Relaxed point defects in RuBe2H6 (C2/m)

Each is one defect in a periodic cell, named by the atoms that it adds and removes. Nearby atoms may have rearranged, and its site needn't be the most stable one. Unless it was free, the lattice is the bulk crystal's, which may come from another functional.

One Ru vacancy (Be24H72Ru11), relaxed in r2SCAN:
107
Lattice="-7.1996 0 -7.476 9.6943 0 -4.5195 10.7993 -9.492 11.2139" pbc="T T T"
Be 3.336 -0.517 -10.047
H 2.8 -1.547 -8.78
H 5.72 -1.266 -8.491
Ru 1.639 -0.345 -8.539
H -3.199 -0.664 -8.006
H 0.767 -1.439 -7.648
Be 6.192 -0.511 -7.193
Be 0.313 -0.127 -6.858
H 5.706 -4.176 -6.275
H 3.54 -1.607 -6.28
Be 2.421 -0.481 -6.236
H 5.771 -1.559 -6.11
H -4.961 -0.807 -5.994
H -2.823 -0.65 -5.841
H 1.046 -1.18 -5.582
Ru 4.583 -0.497 -5.578
Be 8.414 -3.845 -5.387
Ru 0.365 -0.025 -4.618
H -0.85 -1.184 -4.362
H 4.532 -3.917 -4.32
H 4.516 -1.584 -4.308
H 9.019 -5.025 -4.218
H 8.001 -2.734 -4.228
H 6.739 -4.77 -4.085
H 2.455 -3.106 -3.686
H 0.156 -3.167 -3.614
H 10.03 -1.463 -3.585
H 1.381 -0.862 -3.594
Be 10.359 -4.481 -3.437
Be 4.735 -0.262 -3.431
Ru 8.022 -4.112 -3.24
Ru 3.446 -4.364 -3.126
Be 5.636 -4.079 -3.12
Ru -0.794 -4.32 -2.839
Be 8.934 -1.957 -2.759
H 11.317 -5.612 -2.725
H 3.414 -1.063 -2.558
Be -0.739 -0.287 -2.622
H 4.447 -5.573 -2.492
Be 1.335 -3.283 -2.54
H 8.048 -5.558 -2.387
H 9.392 -3.578 -2.375
H 4.355 -3.265 -2.264
H 7.857 -0.988 -2.283
H -2.084 -0.498 -2.272
H 6.869 -3.386 -2.211
H -1.656 -3.023 -2.176
H 2.258 -4.616 -1.985
Be 1.466 -0.783 -1.996
H 1.491 -2.194 -1.663
H 11.988 -8.218 -1.582
H 0.272 -4.382 -1.597
Be 12.124 -4.605 -1.545
H 0.069 -0.614 -1.529
Be 7.49 -4.798 -1.185
Be 3.522 -5.008 -1.079
H 11.452 -3.764 -0.469
H 12.9 -5.9 -0.437
H 6.466 -5.588 -0.402
H 10.533 -6.077 -0.293
H 2.872 -6.054 -0.182
H 8.385 -3.957 -0.095
H 4.028 -3.994 0.057
H 1.674 -3.847 0.14
Be 13.933 -4.852 0.251
Be 9.469 -5.245 0.467
Ru 11.701 -5.109 0.47
H 6.604 -7.948 0.873
H 8.351 -6.219 0.931
Ru 7.352 -4.875 0.9
Ru 2.855 -4.773 0.948
H 6.132 -3.67 1.038
H 10.532 -4.303 1.338
H 13.104 -8.845 1.436
H 8.701 -8.952 1.522
H 11.852 -6.372 1.654
H 4.035 -5.729 1.688
H 6.337 -5.809 1.84
Be 5.227 -4.711 1.819
Ru 7.074 -9.139 1.982
H 8.119 -3.889 1.98
H 2.968 -3.475 1.999
H 2.554 -7.722 2.444
H 15.354 -8.366 2.472
Be 11.15 -5.359 2.523
H 5.537 -9.078 2.677
H 11.131 -8.784 3.002
H 7.416 -7.878 3.101
Be 8.159 -4.861 3.115
Be 14.766 -9.466 3.412
H 9.724 -5.518 3.415
H 5.108 -4.284 3.413
H 13.246 -8.795 3.723
Be 7.027 -8.999 4.105
H 7.286 -5.651 4.057
H 15.871 -8.797 4.588
H 6.654 -8.047 5.268
H 10.239 -8.696 5.423
H 5.502 -5.553 5.365
H 14.257 -8.822 6.058
Ru 6.768 -9.371 6.273
Be 8.944 -9.45 6.409
H 12.247 -8.249 6.49
H 16.537 -9.245 6.633
H 7.897 -8.413 7.076
Be 13.378 -9.031 7.362
H 10.405 -8.499 7.737
